Relaxed structures from a DFT study of N on O's site next to N on O's site in In2O3 (Ia-3)

They can include metastable forms, forms that only their symmetry keeps from distorting, and reference structures, such as a clean host or a free molecule. Many lattices were held, and may come from another functional. Learned potentials proposed many of the starting structures, and made any amorphous part.

A supercell with the defect (64 In, 2 N and 94 O atoms, charge +3, net moment 1 μB), relaxed in HSE06:
160
Lattice="0 -10.157 -10.157 0 -10.157 10.157 -10.157 0 10.157" pbc="T T T"
In -2.209 -10.147 -7.638
In -0.013 -7.614 -7.267
O -0.959 -11.585 -6.381
O -1.444 -8.791 -6.073
In -2.608 -12.321 -5.113
In -0.012 -10.066 -5.118
In 0 -5.064 -5.059
O -1.517 -13.945 -4.051
O -3.649 -8.812 -4.11
O -0.979 -6.508 -3.751
O -4.095 -11.56 -3.725
O -1.341 -11.085 -3.705
In -0.025 -12.683 -3.409
In -2.281 -15.351 -2.589
In -2.896 -10.135 -2.534
In -2.199 -5.075 -2.537
In -5.075 -12.678 -2.199
In -0.021 -7.62 -2.212
O -3.543 -14.199 -1.376
O -6.427 -11.132 -1.419
O -1.325 -9.224 -1.402
O -4.107 -8.728 -1.344
O -0.971 -3.667 -1.327
N -0.191 -13.27 -1.146
O -1.398 -16.457 -0.981
O -3.679 -11.474 -0.96
O -1.42 -6.44 -0.983
In -7.612 -12.358 0.005
In -5.109 -10.137 0.001
In -2.573 -7.944 -0.007
In -5.055 -5.1 0.001
In -0.007 -5.093 0.003
In -2.547 -2.879 0.004
In -0.041 -10.02 0.135
In -2.698 -12.933 0.165
O -3.636 -16.563 0.954
O -1.413 -11.468 0.982
O -6.504 -8.821 0.977
O -3.651 -6.417 0.978
O -1.435 -1.331 0.975
O -0.98 -18.871 1.329
O -1.356 -14.221 1.306
O -6.046 -11.585 1.35
O -4.153 -13.834 1.384
O -8.822 -11.132 1.43
O -3.743 -9.189 1.422
O -1.023 -8.675 1.38
O -6.408 -6.056 1.429
O -1.338 -4.105 1.429
O -4.115 -3.652 1.35
In -5.077 -7.62 2.198
In -0.003 -2.539 2.195
In -2.886 -15.24 2.546
In -7.279 -10.162 2.533
In -2.882 -5.073 2.535
In -2.226 -10.135 2.582
In -5.101 -12.693 2.913
In -5.067 -2.543 2.908
O -1.332 -16.172 3.629
O -3.745 -0.948 3.647
O -4.103 -16.659 3.726
O -6.421 -14.283 3.652
O -0.982 -11.58 3.731
O -3.742 -11.142 3.664
O -8.811 -9.171 3.653
O -6.048 -8.743 3.73
O -4.109 -6.495 3.733
O -1.348 -6.061 3.656
O -6.415 -4.093 3.678
O -9.204 -13.805 3.768
O -3.66 -13.895 4.11
O -6.516 -11.494 4.122
O -1.412 -8.823 4.116
O -8.75 -6.415 4.122
O -3.65 -3.739 4.117
In -7.595 -7.932 5.044
In -2.561 -7.305 5.044
In -5.088 -20.296 5.079
In -2.55 -17.413 5.074
In -5.075 -15.252 5.078
In -7.566 -13.067 5.05
In -2.542 -12.363 5.099
In -5.059 -10.156 5.064
In -0.002 -10.169 5.093
In -5.097 -5.08 5.067
In -7.616 -2.871 5.107
O -6.511 -16.578 6.046
O -3.649 -8.822 6.046
O -6.507 -6.414 6.047
O -1.42 -13.892 6.065
O -8.661 -11.445 6.11
O -8.835 -14.289 6.449
O -6.07 -13.828 6.431
O -4.129 -11.579 6.43
O -9.165 -8.714 6.413
O -0.991 -6.521 6.412
O -6.026 -3.657 6.435
O -6.419 -19.344 6.503
O -3.741 -16.202 6.5
O -1.353 -11.129 6.514
O -6.378 -9.158 6.473
O -3.78 -6.078 6.478
O -8.806 -4.106 6.53
In -5.08 -17.773 7.265
In -0.003 -12.695 7.296
In -5.079 -7.619 7.266
In -7.267 -15.253 7.617
In -2.887 -10.153 7.62
In -7.872 -10.049 7.564
In -7.269 -5.083 7.622
In -10.134 -17.77 7.951
In -5.085 -12.709 7.96
O -3.733 -14.26 8.739
O -1.355 -9.127 8.735
O -8.802 -6.112 8.738
O -6.048 -16.665 8.812
O -8.819 -16.177 8.75
O -6.591 -11.184 8.774
O -4.122 -8.734 8.81
O -6.034 -6.498 8.811
O -9.189 -1.414 8.83
N -9.559 -12.387 9.042
O -8.738 -18.957 9.178
O -6.48 -13.921 9.196
O -3.718 -11.494 9.189
O -8.751 -8.936 9.172
O -6.432 -3.739 9.192
In -10.155 -20.303 10.16
In -7.585 -17.449 10.151
In -5.092 -10.137 10.152
In -2.542 -7.948 10.151
In -7.614 -7.282 10.155
In -5.069 -5.097 10.157
In -10.094 -15.344 10.287
In -7.473 -12.464 10.319
O -6.521 -8.824 11.111
O -8.725 -3.75 11.128
O -8.695 -13.941 11.232
O -9.137 -16.718 11.533
O -6.012 -11.554 11.538
O -8.81 -11.148 11.472
O -9.182 -6.524 11.487
O -3.748 -9.169 11.569
O -6.411 -6.063 11.572
In -10.146 -12.701 12.388
In -5.078 -7.618 12.351
In -7.272 -10.148 12.702
In -7.955 -5.085 12.676
In -7.92 -15.27 12.761
In -10.146 -7.617 13.053
O -8.827 -9.215 13.79
O -9.186 -13.804 13.926
O -6.057 -8.729 13.885
O -8.717 -6.439 14.243
O -6.503 -11.496 14.268
In -7.612 -7.976 15.234
In -10.148 -5.161 15.199
O -8.742 -11.497 16.221
O -9.182 -8.726 16.564
In -7.963 -10.158 17.776
